Relaxed structures: amorphous SiO2/HfO2 with an oxide layer of 75% Yb and 25% Ca

Each slab has the added oxide between SiO2 below and HfO2 above. Learned potentials melted, quenched and relaxed it. DFT then relaxed only its middle, for up to 12 steps.

A slab (Ca2Hf24O107Si24Yb6), relaxed in r2SCAN:
163
Lattice="10.5 0 0 0 10.5 0 0 0 29" pbc="T T F"
O 8.869 8.301 5.267
O 10.175 5.834 5.388
O 0.759 0.532 5.525
O 6.502 7.397 5.514
O 6.655 10.052 5.517
O 0.396 3.266 5.57
O 6.299 2.237 5.654
O 8.28 4 5.669
O 0.887 8.255 5.829
Si 7.415 8.677 5.912
Si 10.03 7.358 5.955
Si 9.808 4.388 6.063
O 5.803 4.938 6.066
Si 6.811 3.659 6.26
Si 0.844 1.93 6.375
Si 6.358 0.833 6.498
Si 0.954 9.727 6.51
Si 6.037 6.415 6.71
O 2.39 1.992 6.938
O 4.859 0.7 7.215
O 2.43 9.941 7.178
O 7.738 0.859 7.397
O 4.779 7.23 7.351
O 9.678 7.114 7.518
O 10.159 9.803 7.532
Si 3.263 0.778 7.649
O 10.222 1.77 7.575
O 7.6 8.695 7.554
O 9.866 4.404 7.678
O 6.827 3.411 7.857
O 7.197 6.24 7.868
Si 9.21 0.554 8.044
Si 8.287 7.394 8.287
O 2.878 5.903 8.419
O 4.265 3.652 8.676
Si 3.914 7.117 8.695
Si 5.8 3.306 9.09
O 1.513 3.792 9.107
Si 10.475 4.294 9.145
O 3.188 0.685 9.245
Si 2.968 4.513 9.257
O 3.25 8.49 9.26
O 9.158 0.452 9.638
O 9.361 3.367 9.908
O 4.871 6.582 9.935
O 8.414 7.35 9.885
O 1.037 9.728 9.866
O 5.775 1.98 10.027
O 10.426 5.69 10.013
Si 2.68 9.814 10.045
O 6.673 4.262 10.154
Si 10.464 0.197 10.599
Si 8.121 3.74 10.831
O 3.223 4.643 10.873
Si 9.26 6.389 10.893
O 0.589 1.491 11.268
Si 6.091 2.055 11.64
O 8.378 5.164 11.583
O 2.979 10.122 11.573
O 7.747 2.439 11.744
Yb 5.612 5.63 11.69
O 9.751 9.859 11.824
O 5.847 0.586 12.213
O 9.578 7.272 12.155
Si 2.739 4.784 12.435
O 5.441 3.278 12.476
O 1.551 5.872 12.563
Yb 2.131 1.21 12.719
Si 9.949 8.669 12.895
O 2.515 3.346 13.113
O 4.053 5.382 13.224
O 1.008 8.419 13.291
Ca 8.868 0.815 13.441
O 6.339 6.609 13.413
Si 5.18 0.128 13.664
O 4.632 9.151 13.728
Si 1.236 6.901 13.816
O 4.042 1.253 14.043
O 0.685 0.93 14.138
O 8.956 8.993 14.09
Yb 4.351 3.303 14.508
Yb 4.659 7.299 14.534
O 6.496 0.371 14.605
O 10.415 6.351 14.62
Ca 8.042 7.076 14.824
O 2.455 6.792 14.886
O 8.854 1.306 15.563
O 2.889 4 16.028
Yb 0.378 1.438 16.054
Yb 1.116 5.412 16.105
O 5.977 2.857 16.196
O 5.97 7.819 16.157
Hf 7.08 1.139 16.306
O 10.361 3.57 16.329
O 5.577 0.029 17.5
O 0.674 7.182 17.53
O 0.578 10.237 17.538
O 8.285 7.556 17.663
O 8.153 10.114 17.701
Hf 6.561 8.704 17.783
O 8.003 2.318 17.866
O 8.03 4.829 17.906
O 4.728 4.938 17.865
O 1.736 2.065 17.991
Hf 2.969 3.665 17.997
Hf 9.915 8.654 18.113
Hf 9.687 3.624 18.182
O 1.151 4.715 18.155
Hf 6.269 3.523 18.25
O 4.423 2.414 18.482
O 6.216 7.292 19.183
Hf 1.117 0.676 19.253
Hf 4.87 0.68 19.337
O 2.926 7.228 19.267
Hf 8.181 0.874 19.394
O 9.958 1.989 19.371
Hf 4.545 6.141 19.449
Hf 8.108 6.211 19.366
Hf 1.154 6.303 19.386
O 6.473 1.996 19.685
O 9.879 7.379 19.702
O 2.97 10.418 19.736
O 9.784 4.857 19.837
O 6.495 9.931 19.831
O 9.896 9.975 19.812
O 2.995 4.687 19.869
O 6.42 4.82 19.886
O 1.167 0.709 21.477
O 4.67 0.704 21.477
O 8.175 0.708 21.481
O 1.171 5.96 21.489
O 4.673 5.955 21.486
O 8.178 5.957 21.485
O 1.174 3.432 21.685
O 4.67 3.428 21.675
O 8.175 3.431 21.68
O 1.175 8.679 21.677
O 4.676 8.677 21.671
O 8.179 8.68 21.675
Hf 2.923 4.546 21.973
Hf 6.423 4.545 21.966
Hf 9.925 4.548 21.973
Hf 2.925 9.794 21.957
Hf 6.427 9.795 21.96
Hf 9.926 9.799 21.963
Hf 1.172 1.957 23.067
Hf 4.671 1.957 23.062
Hf 8.173 1.959 23.067
Hf 1.175 7.213 23.072
Hf 4.676 7.211 23.067
Hf 8.177 7.211 23.067
O 2.921 0.663 23.428
O 6.422 0.664 23.433
O 9.923 0.666 23.438
O 2.925 5.918 23.443
O 6.428 5.915 23.438
O 9.924 5.918 23.447
O 2.924 3.105 23.5
O 6.419 3.105 23.49
O 9.922 3.108 23.499
O 2.928 8.36 23.49
O 6.426 8.357 23.488
O 9.926 8.362 23.495

A slab (Ca2Hf24O107Si24Yb6), relaxed in r2SCAN:
163
Lattice="10.5 0 0 0 10.5 0 0 0 29" pbc="T T F"
O 4.819 0.511 5.296
O 5.513 8.206 5.448
O 2.461 5.691 5.46
O 10.147 10.12 5.536
O 2.208 0.648 5.624
O 3.628 3.132 5.65
O 5.112 5.533 5.637
O 7.657 6.452 5.601
O 1.726 8.403 5.563
O 7.354 10.024 5.564
O 10.402 6.494 5.83
Si 5.764 9.775 5.891
Si 3.611 1.467 5.973
Si 6.106 6.777 6.04
Si 1.202 9.896 6.043
Si 3.704 4.766 6.062
Si 1.471 6.856 6.097
Si 8.765 9.824 6.38
Si 8.962 6.721 6.572
O 8.879 8.307 6.977
O 5.441 9.821 7.498
O 8.666 0.412 7.57
O 3.866 1.414 7.573
O 6.324 6.992 7.645
O 1.096 9.805 7.647
O 8.414 3.063 7.718
O 3.632 4.993 7.683
O 1.766 6.825 7.706
O 8.94 5.704 7.851
Si 5.03 0.634 8.39
O 6.371 1.542 8.44
Si 7.987 1.631 8.367
Si 3.048 6.274 8.528
Si 8.961 4.293 8.648
O 4.09 7.516 8.726
O 0.04 3.918 9.009
O 0.812 1.381 9.11
Si 5.648 7.243 9.12
Si 1.042 10.284 9.19
O 8.826 1.78 9.795
O 4.771 0.556 9.938
Si 10.391 2.457 9.867
O 2.496 5.688 9.925
O 5.838 5.801 9.88
O 2.453 10.07 9.929
O 8.048 4.331 9.965
O 6.019 8.39 10.234
O 10.489 9.506 10.196
Si 6.939 5.114 10.844
Si 3.534 0.243 10.92
O 0.106 5.697 11.249
Si 1.639 6.205 11.181
O 1.631 7.81 11.319
O 0.134 2.598 11.429
O 7.842 6.268 11.562
Si 0.367 8.804 11.649
O 3.068 1.586 11.667
Si 5.417 8.621 11.783
O 4.154 9.639 11.896
O 6.386 4.082 11.951
O 4.691 7.192 12.099
Si 9.35 6.241 12.212
O 9.735 7.83 12.323
O 2.545 5.646 12.447
Ca 8.634 2.775 12.562
Yb 4.053 3.353 12.587
O 0.742 9.882 12.786
O 6.449 9.055 12.911
Yb 1.216 1.612 13.087
Si 3.836 6.407 13.192
O 9.282 5.116 13.378
O 2.324 3.286 13.741
O 4.781 5.2 13.721
O 9.848 1.74 14.081
O 4.804 2.127 14.06
Yb 7.025 5.129 14.126
O 3.247 7.049 14.527
O 7.633 7.054 14.462
O 7.323 2.871 14.581
Ca 1.317 5.486 14.783
Hf 7.065 8.836 14.815
O 8.884 9.685 14.764
Hf 0.399 9.689 14.93
O 1.875 0.696 14.964
Si 6.028 2.005 15.133
O 6.62 0.5 15.281
Yb 3.194 2.445 15.613
O 0.733 7.894 15.599
Yb 8.657 1.24 15.718
O 3.026 4.544 15.939
O 6.077 4.96 15.956
Hf 4.327 6.031 16.052
O 5.628 7.881 16.115
O 5.347 2.531 16.523
O 10.323 0.176 16.621
O 7.977 2.66 17.504
O 2.905 6.599 17.476
O 2.701 2.031 17.631
O 7.644 9.183 17.563
Yb 1.091 7.68 17.709
Hf 6.416 4.079 17.803
O 7.745 5.974 17.819
O 2.154 9.585 17.821
Hf 1.103 0.836 18.004
O 0.259 5.592 17.973
O 5.222 5.882 17.99
Hf 6.447 7.599 17.958
O 0.267 2.814 18.108
Si 0.673 4.242 18.79
O 4.824 3.784 19.045
O 9.906 7.923 19.042
O 4.714 0.505 19.138
O 9.973 0.598 19.199
Hf 3.654 6.118 19.241
O 4.8 7.969 19.171
Hf 3.766 2.174 19.304
Hf 8.815 2.422 19.313
Hf 8.992 6.104 19.326
Hf 3.488 9.477 19.333
Hf 8.602 9.572 19.272
O 2.135 4.353 19.548
O 7.455 4.11 19.684
O 2.172 0.746 19.817
O 7.56 0.793 19.798
O 2.278 7.649 19.765
O 7.492 7.714 19.8
O 9.964 4.266 19.89
O 3.363 2.47 21.384
O 8.616 2.47 21.401
O 3.359 5.968 21.383
O 8.611 5.973 21.401
O 3.364 9.483 21.384
O 8.62 9.479 21.402
O 0.833 2.47 21.588
O 6.09 2.472 21.594
O 0.831 5.969 21.584
O 6.085 5.974 21.587
O 0.836 9.472 21.589
O 6.091 9.475 21.593
Hf 1.951 0.722 21.87
Hf 7.205 0.723 21.887
Hf 1.947 4.22 21.867
Hf 7.201 4.222 21.883
Hf 1.946 7.721 21.866
Hf 7.2 7.723 21.884
Hf 4.61 2.471 22.974
Hf 9.868 2.467 22.984
Hf 4.609 5.971 22.972
Hf 9.865 5.968 22.983
Hf 4.613 9.475 22.972
Hf 9.87 9.47 22.984
O 3.32 0.727 23.345
O 3.316 4.223 23.34
O 3.317 7.724 23.335
O 0.517 0.719 23.404
O 5.76 0.722 23.406
O 8.574 0.722 23.363
O 0.513 4.219 23.402
O 5.756 4.224 23.401
O 8.57 4.221 23.357
O 0.513 7.716 23.399
O 5.755 7.722 23.403
O 8.57 7.722 23.358

A slab (Ca2Hf24O107Si24Yb6), relaxed in r2SCAN:
163
Lattice="10.5 0 0 0 10.5 0 0 0 29" pbc="T T F"
O 3.032 5.545 5.319
O 3.666 2.724 5.396
O 1.016 7.548 5.353
O 10.329 9.98 5.544
O 8.821 7.913 5.62
O 6.169 8.656 5.744
O 4.324 0.111 5.78
O 1.853 0.997 5.927
O 9.912 2.078 6.04
O 6.963 6.157 5.984
Si 2.386 6.914 6.001
O 3.54 8.05 5.981
Si 10.304 8.427 6.022
Si 3.625 4.202 6.085
Si 3.38 1.358 6.247
Si 7.364 7.682 6.287
Si 4.714 9.126 6.325
Si 0.332 0.782 6.362
O 7.902 3.769 6.472
O 5.187 4.408 6.452
O 10.488 4.592 6.764
Si 6.7 4.818 6.83
Si 9.413 3.357 6.907
O 2.556 3.998 7.309
O 1.871 6.428 7.484
Si 1.29 4.928 7.72
O 10.494 8.426 7.652
O 3.558 1.579 7.854
O 7.48 7.823 7.887
O 4.841 9.188 7.926
O 0.295 0.471 7.966
O 6.757 5.049 8.441
O 9.469 2.91 8.468
Si 10.331 9.633 8.742
O 4.723 3.605 9.068
O 0.852 4.57 9.237
O 8.784 9.727 9.195
Si 4.051 2.143 9.262
Si 7.635 8.573 9.346
Si 4.876 9.824 9.428
Si 5.668 4.808 9.581
O 5.066 0.934 9.696
O 4.765 6.124 9.701
Si 10.152 3.6 9.768
O 6.273 9.204 9.947
O 0.866 9.261 9.922
O 3.512 9.447 10.232
O 2.816 2.265 10.276
O 2.459 7.045 10.317
O 9.116 4.522 10.585
O 8.116 7.654 10.591
Si 2.163 8.615 10.637
O 0.194 2.43 10.758
O 6.466 4.552 10.959
Si 3.801 6.393 10.983
Si 1.665 2.087 11.401
Si 7.923 4.644 11.669
O 3.586 4.957 11.711
O 4.51 7.372 12.02
O 1.728 0.756 12.238
Si 8.301 7.633 12.211
O 1.87 8.537 12.229
O 1.833 3.29 12.525
O 8.081 6.041 12.514
O 9.773 8.168 12.592
O 7.958 3.427 12.71
Si 3.276 3.947 12.938
O 4.409 2.792 13.182
Si 0.746 7.93 13.215
O 7.268 8.457 13.196
Ca 3.489 0.623 13.589
Ca 9.783 2.476 13.711
O 0.832 6.38 13.653
Yb 5.455 7.455 13.803
Yb 6.341 3.382 14.181
O 9.104 0.313 14.395
O 3.048 4.685 14.367
O 5.738 5.42 14.367
O 1.045 8.811 14.561
O 4.289 9.151 14.655
Yb 7.38 9.823 15.111
O 0.67 3.59 15.194
O 8.171 2.98 15.326
Hf 1.346 5.444 15.323
O 5.992 1.081 15.355
O 2.036 0.517 15.542
O 2.848 6.944 15.719
Hf 10.481 10.22 15.671
Hf 2.741 8.899 15.874
Yb 4.405 5.304 16.018
O 6.58 7.765 15.976
O 9.078 8.739 16.081
O 5.325 3.408 16.212
Yb 1.712 2.446 16.635
O 10.342 6.002 16.639
O 10.152 1.413 16.697
Si 5.639 1.907 16.724
Hf 8.539 7.02 16.903
Hf 8.746 2.921 17.12
O 2.55 4.594 17.103
O 0.975 9.15 17.244
O 7.925 4.976 17.363
O 7.047 9.915 17.413
O 4.374 1.434 17.631
O 3.823 9.253 17.603
Hf 5.695 8.358 17.702
O 6.96 2 17.756
O 4.758 6.542 17.809
O 0.097 3.528 17.929
O 7.162 7.293 18.57
O 1.938 1.509 18.739
Hf 0.224 5.456 18.704
O 9.561 7.13 18.683
Hf 3.599 0.208 19.017
Yb 3.412 5.489 19.034
O 1.635 6.872 19.02
Hf 0.444 8.588 19.009
Hf 7.554 0.361 19.083
O 9.021 1.796 19.131
Hf 7.163 5.416 19.189
Hf 0.381 2.346 19.548
O 5.449 4.574 19.644
O 9.091 9.659 19.609
O 5.53 9.917 19.561
O 1.679 4.212 19.727
O 9.003 4.593 19.709
O 2.037 9.605 19.736
O 7.228 0.548 21.282
O 0.217 0.552 21.278
O 3.725 0.554 21.273
O 0.214 5.8 21.278
O 3.723 5.799 21.274
O 7.219 5.799 21.278
O 0.218 3.275 21.467
O 3.721 3.278 21.468
O 7.218 3.271 21.467
O 0.222 8.527 21.47
O 3.726 8.529 21.458
O 7.228 8.524 21.47
Hf 1.968 4.396 21.76
Hf 5.472 4.396 21.762
Hf 8.967 4.394 21.76
Hf 1.975 9.647 21.756
Hf 5.479 9.647 21.756
Hf 8.975 9.647 21.767
Hf 0.22 1.811 22.859
Hf 3.722 1.812 22.857
Hf 7.22 1.81 22.863
Hf 0.219 7.061 22.859
Hf 3.722 7.064 22.852
Hf 7.221 7.059 22.86
O 1.976 0.523 23.224
O 5.473 0.523 23.226
O 8.975 0.522 23.239
O 1.97 5.775 23.224
O 5.472 5.773 23.23
O 8.969 5.77 23.23
O 1.969 2.964 23.287
O 5.47 2.965 23.291
O 8.969 2.962 23.288
O 1.975 8.214 23.281
O 5.47 8.215 23.282
O 8.972 8.212 23.295

A slab (Ca2Hf24O107Si24Yb6), relaxed in r2SCAN:
163
Lattice="10.5 0 0 0 10.5 0 0 0 29" pbc="T T F"
O 9.397 2.346 5.271
O 0.727 4.237 5.305
O 8.346 4.826 5.279
O 1.41 1.772 5.741
Si 9.644 3.925 5.673
O 10.32 10.194 5.762
O 3.377 3.662 5.949
O 6.551 6.678 5.885
Si 10.37 1.303 6.058
Si 1.814 3.294 6.152
O 2.364 9.515 6.266
Si 7.235 5.285 6.395
O 6.019 4.172 6.54
O 4.699 8.564 6.49
Si 0.819 9.331 6.717
O 4.219 6.012 6.81
Si 4.443 4.417 6.933
Si 5.361 7.169 6.877
O 0.429 7.787 7.045
O 9.6 4.135 7.26
Si 3.451 9.07 7.394
O 9.992 1.498 7.639
O 1.483 3.366 7.75
O 7.773 5.666 7.904
O 2.749 7.837 8.232
O 0.869 9.965 8.217
Si 0.24 4.218 8.379
Si 1.226 7.245 8.394
O 5.928 7.349 8.405
O 4.053 10.207 8.397
O 4.112 3.984 8.457
O 0.948 5.666 8.49
Si 10.428 0.563 8.892
O 6.913 3.535 8.923
Si 7.489 5.001 9.335
O 10.204 3.4 9.636
O 5.79 1.151 9.707
O 0.508 7.842 9.74
O 9.387 10.119 9.708
Si 4.318 0.465 9.796
O 3.244 1.622 9.921
Si 5.354 6.847 9.861
Si 3.887 4.305 10.021
O 0.77 1.335 10.1
Si 6.362 2.59 10.122
O 3.982 5.957 10.129
O 6.438 5.757 10.276
O 2.364 3.865 10.389
O 8.621 4.902 10.482
Si 10.035 8.87 10.605
Si 1.995 2.272 10.695
O 5.135 3.494 10.811
O 7.787 2.389 10.909
Si 9.117 3.394 10.86
O 5.455 7.994 10.934
O 4.147 10.099 11.146
O 8.738 8.079 11.191
O 0.431 9.427 11.815
Si 5.008 9.06 12.055
O 9.814 3.115 12.238
O 2.005 2.289 12.319
Si 8.856 7.28 12.61
O 6.371 9.726 12.645
O 10.264 6.448 12.661
Ca 1.691 7.71 12.663
O 7.672 6.25 12.926
Ca 10.012 0.785 13.004
O 3.64 4.456 13.02
Yb 5.817 5.064 13.239
O 4.093 8.354 13.189
Si 2.423 3.499 13.452
O 7.287 3.73 13.74
Yb 9.421 4.648 13.749
O 9.064 8.374 13.868
O 5.436 1.185 14.02
O 1.072 4.152 14.07
Si 6.546 10.493 14.091
O 7.97 0.761 14.45
O 2.786 2.555 14.774
O 1.099 8.188 14.827
O 5.543 6.231 14.941
O 0.424 0.606 14.95
Si 10.015 7.845 15.116
O 9.339 3.07 15.227
O 6.461 9.31 15.231
Yb 4.707 8.158 15.296
O 9.615 6.282 15.429
Hf 7.377 2.768 15.469
Hf 4.321 1.669 15.619
O 3.494 10.178 15.607
Yb 0.787 2.618 15.846
O 5.361 3.55 15.757
Hf 1.592 9.872 16.1
O 6.178 1.036 16.421
O 7.613 4.597 16.533
O 9.68 8.732 16.463
Yb 8.293 10.418 16.588
Hf 5.726 5.335 16.766
O 1.436 0.997 17.235
O 4.391 6.951 17.153
Hf 8.899 5.948 17.365
O 8.082 2.034 17.45
O 7.202 6.953 17.569
O 4.079 1.909 17.658
O 2.029 8.683 17.74
O 0.431 3.264 17.911
O 0.248 6.446 17.993
Hf 5.577 0.613 18.272
O 7.241 9.874 18.331
O 5.738 4.237 18.548
O 4.507 9.557 18.541
O 2.858 4.74 18.778
Hf 3.729 7.8 18.809
O 10.282 10.109 18.755
Hf 0.505 1.505 18.93
O 8.891 4.744 18.973
Hf 0.448 8.266 18.997
Hf 7.684 3.197 19.059
Hf 3.966 3.268 19.181
Hf 7.252 8.138 19.224
Yb 0.802 4.833 19.28
O 9.082 7.489 19.624
O 5.832 1.95 19.701
O 5.555 7.275 19.727
O 9.174 2.04 19.776
O 2.253 2.052 19.75
O 2.043 7.203 19.787
O 0.42 3.326 21.324
O 3.926 3.322 21.322
O 7.426 3.324 21.322
O 0.419 8.578 21.336
O 3.925 8.574 21.334
O 7.427 8.576 21.335
O 0.427 0.798 21.522
O 3.928 0.795 21.519
O 7.429 0.796 21.522
O 3.928 6.049 21.525
O 7.43 6.049 21.527
O 0.428 6.051 21.529
Hf 2.178 1.912 21.805
Hf 5.679 1.911 21.805
Hf 9.177 1.914 21.808
Hf 2.178 7.164 21.819
Hf 5.68 7.163 21.819
Hf 9.178 7.167 21.822
Hf 0.428 4.575 22.911
Hf 3.928 4.574 22.908
Hf 7.429 4.573 22.91
Hf 0.427 9.831 22.918
Hf 3.928 9.829 22.914
Hf 7.428 9.829 22.916
O 2.179 0.476 23.336
O 5.677 0.476 23.337
O 9.178 0.478 23.339
O 2.177 3.281 23.276
O 5.678 3.28 23.277
O 9.176 3.281 23.282
O 2.181 5.721 23.342
O 5.678 5.72 23.34
O 9.18 5.722 23.343
O 2.175 8.535 23.289
O 5.677 8.534 23.291
O 9.175 8.535 23.297

A slab (Ca2Hf24O107Si24Yb6), relaxed in r2SCAN:
163
Lattice="10.5 0 0 0 10.5 0 0 0 29" pbc="T T F"
O 9.19 0.723 5.291
O 6.332 1.3 5.271
O 3.861 0.31 5.434
O 1.359 10.039 5.517
O 3.289 8.157 5.698
O 3.444 5.372 5.85
Si 7.74 1.018 6.045
Si 4.929 1.329 6.124
Si 2.856 9.693 6.08
Si 10.483 0.13 6.162
O 4.402 2.863 6.205
Si 3.821 6.833 6.477
O 5.456 6.79 6.494
O 1.947 3.514 6.85
Si 3.469 4.04 6.8
O 7.414 4.981 6.764
O 7.447 10.14 6.827
O 8.003 7.577 6.86
O 0.426 1.409 7.033
O 7.867 2.301 7.032
O 9.841 3.925 6.998
O 9.927 9.384 7.036
Si 6.879 6.454 7.188
Si 0.567 2.962 7.424
Si 8.284 3.799 7.459
Si 8.409 9.022 7.465
O 5.157 0.792 7.658
O 3.045 9.826 7.71
O 3.082 6.84 7.955
O 3.98 4.497 8.305
O 5.314 8.679 8.478
Si 4.472 10.071 8.484
O 6.716 6.516 8.808
O 0.556 2.949 9.042
O 8.104 3.951 9.051
O 8.279 9.181 9.057
Si 3.501 5.836 9.172
Si 5.767 7.575 9.582
O 4.33 10.485 10.001
O 4.562 6.638 10.098
O 2.398 5.499 10.325
Si 0.249 2.877 10.571
Si 8.057 3.64 10.639
Si 8.157 8.726 10.577
O 6.625 8.224 10.814
O 10.373 1.379 11.039
O 9.609 3.905 11.045
O 9.269 7.632 10.963
O 7.866 2.05 11.103
O 1.519 3.441 11.437
O 7.079 4.572 11.498
O 8.405 10.006 11.563
Si 1.741 5.075 11.731
Si 8.961 1.038 11.791
O 1.15 8.508 11.888
Ca 4.698 0.133 12.085
O 0.504 6.032 12.07
Si 10.364 7.543 12.162
O 2.231 0.406 12.33
Si 2.107 9.393 12.873
Si 7.06 4.681 13.162
O 2.449 4.815 13.212
O 3.637 8.912 13.189
Yb 1.981 2.204 13.275
O 9.312 0.944 13.372
O 6.414 0.123 13.619
O 8.611 5.125 13.573
O 9.651 7.962 13.56
O 6.922 3.148 13.699
O 6.03 5.718 13.746
O 4.028 2.087 13.925
O 0.086 3.215 13.972
Yb 8.282 9.744 14.12
O 1.49 9.298 14.38
Si 9.716 4.467 14.514
Si 1.994 5.291 14.747
Hf 6.286 1.692 14.816
O 0.37 5.63 14.866
O 2.656 6.71 15.067
O 1.699 1.461 15.308
Yb 3.428 8.841 15.391
Ca 4.866 5.775 15.548
Yb 0.394 7.891 15.514
Yb 9.993 1.741 15.564
O 7.901 1.003 15.67
O 2.42 4.108 15.781
Hf 3.524 2.006 15.856
O 9.099 3.87 15.893
O 9.416 9.426 15.906
O 4.74 0.356 15.966
O 5.258 3.265 16.124
O 4.602 7.702 16.863
O 1.949 8.692 16.917
O 0.022 2.464 17.589
O 7.174 5.346 17.63
O 10.233 7.525 17.563
O 3.886 5.179 17.743
Yb 5.529 9.397 17.707
O 3.424 2.497 17.845
O 7.306 2.812 17.82
O 7.352 8.289 17.765
O 0.308 5.033 17.863
Hf 9.152 9.184 17.89
Hf 5.641 4.048 18.034
Hf 8.97 4.106 17.96
Hf 2.086 4.172 18.089
O 0.458 10.209 18.119
O 3.515 10.072 18.189
Si 1.959 9.505 18.395
O 8.777 0.379 19.019
O 5.676 0.477 19.132
Hf 3.922 6.739 19.162
Hf 7.257 6.807 19.191
Hf 0.218 1.426 19.279
Hf 0.204 6.609 19.251
Hf 3.765 1.263 19.366
Hf 7.28 1.607 19.354
O 8.924 5.594 19.425
O 2.126 5.723 19.429
O 5.551 5.641 19.52
O 1.944 8.252 19.531
O 5.401 8.165 19.627
O 1.972 0.386 19.711
O 5.433 2.913 19.709
O 9.042 2.894 19.728
O 1.801 2.966 19.702
O 9.049 8.124 19.744
O 0.229 1.778 21.346
O 3.725 1.778 21.348
O 7.228 1.778 21.347
O 0.229 7.029 21.351
O 3.726 7.028 21.351
O 7.225 7.03 21.351
O 0.226 4.299 21.539
O 3.727 4.3 21.544
O 7.227 4.3 21.542
O 0.226 9.549 21.542
O 7.226 9.55 21.545
O 3.729 9.552 21.54
Hf 1.976 3.182 21.832
Hf 5.476 3.183 21.832
Hf 8.976 3.182 21.831
Hf 1.977 8.432 21.835
Hf 5.475 8.431 21.837
Hf 8.976 8.432 21.836
Hf 0.227 0.517 22.928
Hf 3.728 0.517 22.929
Hf 7.227 0.515 22.93
Hf 0.227 5.765 22.93
Hf 3.726 5.766 22.933
Hf 7.227 5.766 22.93
O 1.975 1.806 23.304
O 5.477 1.8 23.299
O 8.976 1.802 23.3
O 1.976 7.056 23.307
O 5.474 7.051 23.307
O 8.977 7.053 23.305
O 1.974 4.614 23.358
O 5.478 4.611 23.361
O 8.977 4.612 23.359
O 1.978 9.866 23.357
O 5.476 9.86 23.366
O 8.977 9.862 23.362

A slab (Ca2Hf24O107Si24Yb6), relaxed in r2SCAN:
163
Lattice="10.5 0 0 0 10.5 0 0 0 29" pbc="T T F"
O 3.067 4.83 5.381
O 4.667 7.1 5.449
O 5.625 4.54 5.501
O 2.52 8.545 5.576
O 5.421 1.825 5.762
O 1.335 2.779 5.791
O 0.708 10.421 5.833
Si 4.436 5.567 5.895
O 0.04 7.7 5.911
O 4.965 9.688 5.894
O 9.241 5.176 6.021
Si 4.02 8.399 6.185
O 3.071 0.876 6.282
O 7.597 3.036 6.26
Si 1.106 8.886 6.293
Si 1.522 1.25 6.396
Si 5.995 3.208 6.366
Si 2.011 4.146 6.423
Si 4.64 0.647 6.527
Si 10.241 6.297 6.689
O 1.077 5.396 6.877
Si 8.636 4.002 6.991
O 4.352 5.691 7.516
O 9.753 3.099 7.732
O 2.792 3.655 7.776
O 3.855 8.33 7.815
O 1.115 1.322 7.941
O 5.402 3.393 7.89
O 1.316 8.785 7.92
O 5.012 0.699 8.112
O 7.817 4.798 8.147
O 9.558 6.74 8.108
Si 4.153 4.334 8.375
Si 10.461 2.067 8.75
Si 2.661 8.774 8.837
Si 8.626 5.834 9.077
O 9.373 1.148 9.475
O 3.006 10.184 9.513
Si 4.501 0.314 9.592
O 0.703 2.955 9.874
O 3.939 4.933 9.866
O 7.742 6.924 9.907
O 2.721 7.53 9.932
O 9.459 4.938 10.112
O 8.791 9.354 10.25
O 5.466 9.659 10.253
O 4.457 1.555 10.631
O 1.489 5.345 10.629
Si 2.954 6.047 10.608
Si 0.291 4.275 10.7
Si 9.457 0.232 10.807
Si 8.338 7.997 10.954
O 0.519 10.327 11.143
Si 5.733 9.347 11.809
O 9.468 7.284 11.861
O 7.205 8.575 12.028
O 8.892 0.886 12.166
Si 4.86 1.769 12.205
O 0.156 3.851 12.239
O 3.363 6.106 12.169
O 5.798 3.061 12.283
O 7.135 5.336 12.479
O 5.718 0.327 12.567
O 4.905 8.242 12.58
Si 0.864 10.136 12.709
O 2.329 9.54 12.978
Si 6.719 4.003 13.249
O 3.678 1.933 13.264
Ca 1.946 4.678 13.278
Si 10.097 7.545 13.344
O 10.25 9.18 13.461
O 0.941 1.007 13.564
Yb 9.897 2.433 13.63
O 1.011 6.836 13.569
Yb 6.523 6.948 13.641
Yb 3.141 7.695 13.672
O 7.867 2.942 13.756
Ca 7.563 0.225 14.078
O 8.91 7.225 14.438
Yb 2.796 0.553 14.608
O 6.201 4.441 14.74
O 4.8 6.882 14.92
O 0.45 3.92 14.966
O 6.867 8.748 15.022
O 3.81 9.294 15.1
O 9.045 1.421 15.46
Yb 7.392 2.966 15.899
O 6.197 1.248 16.047
O 1.928 5.939 16.02
Si 0.583 4.985 16.142
Hf 5.223 8.406 16.069
O 1.693 0.535 16.442
Hf 8.838 7.548 16.437
O 9.769 5.848 16.525
O 7.011 7.162 17.137
O 10.247 8.831 17.228
Yb 9.572 0.509 17.251
O 1.056 4.31 17.594
O 7.229 4.388 17.602
O 4.255 7.111 17.664
O 4.581 9.668 17.694
O 7.591 9.735 17.692
O 4.13 1.724 17.847
O 4.258 4.561 17.809
Hf 6.057 0.727 17.944
Hf 2.636 5.787 17.902
O 8.014 1.867 18.016
Hf 5.883 5.803 18.123
Hf 2.408 0.776 18.218
O 0.427 1.571 18.509
O 9.129 7.268 18.995
O 2.045 7.377 18.965
Hf 0.242 8.348 19.196
Hf 4.228 3.169 19.314
Hf 0.779 3.328 19.343
Hf 7.625 3.35 19.273
Hf 4.177 8.513 19.267
Hf 7.564 8.566 19.324
O 5.965 2.117 19.475
O 5.926 7.312 19.53
O 2.481 9.813 19.627
O 2.494 2.21 19.678
O 9.445 4.149 19.739
O 2.434 4.704 19.727
O 5.939 4.628 19.807
O 9.398 9.765 19.774
O 5.892 9.854 19.792
O 0.668 3.407 21.409
O 4.165 3.405 21.41
O 7.665 3.406 21.408
O 0.667 8.658 21.407
O 4.165 8.656 21.408
O 7.667 8.657 21.406
O 0.668 0.684 21.602
O 4.167 0.683 21.603
O 7.666 0.683 21.601
O 0.667 5.934 21.602
O 4.167 5.932 21.605
O 7.668 5.933 21.601
Hf 2.416 4.82 21.894
Hf 5.917 4.819 21.893
Hf 9.417 4.82 21.893
Hf 2.416 10.071 21.892
Hf 5.916 10.07 21.891
Hf 9.417 10.071 21.89
Hf 0.668 2.155 22.991
Hf 4.167 2.155 22.993
Hf 7.667 2.155 22.992
Hf 0.667 7.407 22.992
Hf 4.168 7.406 22.993
Hf 7.668 7.406 22.989
O 2.418 1.008 23.416
O 5.917 1.01 23.416
O 9.416 1.008 23.415
O 9.416 3.449 23.365
O 2.414 3.45 23.368
O 5.916 3.451 23.368
O 2.417 6.259 23.418
O 5.918 6.261 23.415
O 9.417 6.259 23.417
O 2.415 8.701 23.366
O 5.918 8.701 23.365
O 9.415 8.7 23.363
